Relaxed structures: AlAs0.8125P0.1875/Al0.5625Ga0.4375As0.8125P0.1875 on In0.125Ga0.875As(001)

Each layer is strained to the substrate's lattice, and an alloy is one quasirandom cell.

Bulk Al0.5625Ga0.4375As0.8125P0.1875, strained in its (001) plane (9 Al, 13 As, 7 Ga and 3 P atoms), relaxed in r2SCAN+rVV10:
32
Lattice="8.0681 0 0 0 8.0681 0 0 0 11.0775" pbc="T T T"
Al 4.08 0 0.734
Al 8.021 0.007 0.737
Ga 4.044 4.033 0.682
Al 8.058 4.026 0.687
As 2.022 0.007 2.086
P 6.044 0.009 2.092
As 2.021 4.024 2.089
As 6.046 4.027 2.09
Al 6.046 6.092 3.431
Al 2.066 2.008 3.507
Ga 6.01 1.981 3.466
Al 2.021 6.056 3.473
P 4.051 1.999 4.846
As 8.057 2 4.844
As 4.048 6.067 4.85
As 8.054 6.067 4.846
Al 4.081 0.045 6.233
Ga 4.045 3.988 6.183
Ga 8.06 4.03 6.22
Al 8.021 0.003 6.271
As 2.027 0.007 7.595
P 6.042 0.008 7.603
As 2.027 4.028 7.604
As 6.044 4.027 7.604
Ga 2.016 2.009 9.005
Ga 6.05 1.976 8.964
Al 2.022 6.063 8.998
Ga 6.041 6.093 8.955
As 4.047 2.001 10.386
As 8.052 2.002 10.386
As 4.046 6.068 10.386
As 8.052 6.066 10.386

A superlattice of the two layers (39 Al, 39 As, 9 Ga and 9 P atoms), relaxed in r2SCAN:
96
Lattice="8.0681 0 0 0 8.0681 0 0 0 33.2604" pbc="T T T"
Al 4.046 3.992 0.648
Al 4.034 0.043 0.661
Al 8.056 4.043 0.698
Al 8.067 8.06 0.711
As 2.032 0 2.087
As 2.032 4.034 2.068
As 6.035 4.036 2.089
As 6.035 8.067 2.09
Al 2.016 2.021 3.475
Al 6.052 2.017 3.481
Al 2.067 6.048 3.495
Al 6.002 6.051 3.502
As 0.002 2.018 4.884
As 4.033 2.018 4.868
As 0.002 6.05 4.862
P 4.032 6.05 4.862
Al 4.034 4.078 6.221
Al 4.033 8.025 6.219
Al 0.001 4.041 6.281
Al 0.001 8.061 6.279
As 2.04 4.042 7.654
As 6.028 4.042 7.654
As 2.041 8.06 7.654
As 6.028 8.06 7.653
Al 2.07 2.017 9.052
Al 5.999 2.018 9.053
Al 2.065 6.051 9.063
Al 6.005 6.05 9.064
As 0.002 2.018 10.412
P 4.033 2.018 10.415
As 0.002 6.05 10.41
P 4.033 6.05 10.416
Al 4.031 4.035 11.734
Al 4.034 8.067 11.728
Al 0.005 4.041 11.814
Al 0.001 8.061 11.809
As 2.042 4.045 13.189
As 6.027 4.045 13.168
As 2.043 8.056 13.171
As 6.026 8.057 13.17
Al 6.04 2.019 14.548
Al 2.03 2.008 14.562
Al 5.998 6.048 14.596
Al 2.071 6.06 14.61
As 8.062 2.006 15.943
As 4.042 2.004 15.961
P 4.043 6.058 15.966
As 8.061 6.059 15.96
Al 0.003 4.024 17.337
Ga 4.034 4.069 17.308
Al 4.078 8.025 17.338
Al 8.023 0.007 17.374
As 2.031 0 18.711
As 2.029 4.031 18.736
As 6.042 4.034 18.716
P 6.037 8.066 18.713
Al 2.073 2.003 20.131
Ga 5.999 1.977 20.085
Al 2.021 6.062 20.112
Al 6.047 6.092 20.065
P 4.05 1.996 21.48
As 8.056 1.998 21.461
As 4.049 6.068 21.484
As 8.053 6.07 21.479
Ga 4.044 3.986 22.814
Ga 8.058 4.027 22.846
Al 4.081 0.043 22.866
Al 8.021 0.007 22.898
As 2.025 0.008 24.227
P 6.043 0.01 24.232
As 2.024 4.029 24.235
As 6.044 4.026 24.235
Ga 2.016 2.01 25.639
Ga 6.05 1.975 25.596
Al 2.021 6.064 25.631
Ga 6.042 6.096 25.586
As 4.049 2 27.02
As 8.051 2.002 27.02
As 4.047 6.071 27.019
As 8.052 6.068 27.019
Al 4.079 0.002 28.447
Al 8.021 0.009 28.448
Ga 4.048 4.033 28.392
Al 8.054 4.027 28.394
As 2.021 0.01 29.799
P 6.046 0.011 29.805
As 2.019 4.024 29.787
As 6.048 4.029 29.806
Al 6.047 6.098 31.146
Al 2.059 2.017 31.213
Ga 6.011 1.978 31.187
Al 2.019 6.051 31.172
P 4.04 2.01 32.557
As 8.064 2.012 32.575
As 4.041 6.058 32.557
As 8.06 6.057 32.554
